Relaxed crystal structures

SrNiF6 (R-3m), relaxed in PBE:
{"group": "R-3m", "cell": {"a": 7.302, "c": 6.699}, "sites": [["Sr", "3a", 0, 0, 0], ["Ni", "3b", 0, 0, 0.5], ["F", "18h", 0.1134, 0.8866, 0.6631]]}

BaPbF6 (R-3m), relaxed in PBE:
{"group": "R-3m", "cell": {"a": 7.751, "c": 7.717}, "sites": [["Ba", "3a", 0, 0, 0], ["Pb", "3b", 0, 0, 0.5], ["F", "18h", 0.1208, 0.8792, 0.6736]]}

CsSbF6 (R-3m), relaxed in PBE:
{"group": "R-3m", "cell": {"a": 8.265, "c": 8.425}, "sites": [["Cs", "3a", 0, 0, 0], ["Sb", "3b", 0, 0, 0.5], ["F", "18h", 0.1087, 0.8913, 0.6341]]}

RbBiF6 (R-3m), relaxed in PBE:
{"group": "R-3m", "cell": {"a": 8.148, "c": 8.188}, "sites": [["Rb", "3a", 0, 0, 0], ["Bi", "3b", 0, 0, 0.5], ["F", "18h", 0.1155, 0.8845, 0.6485]]}
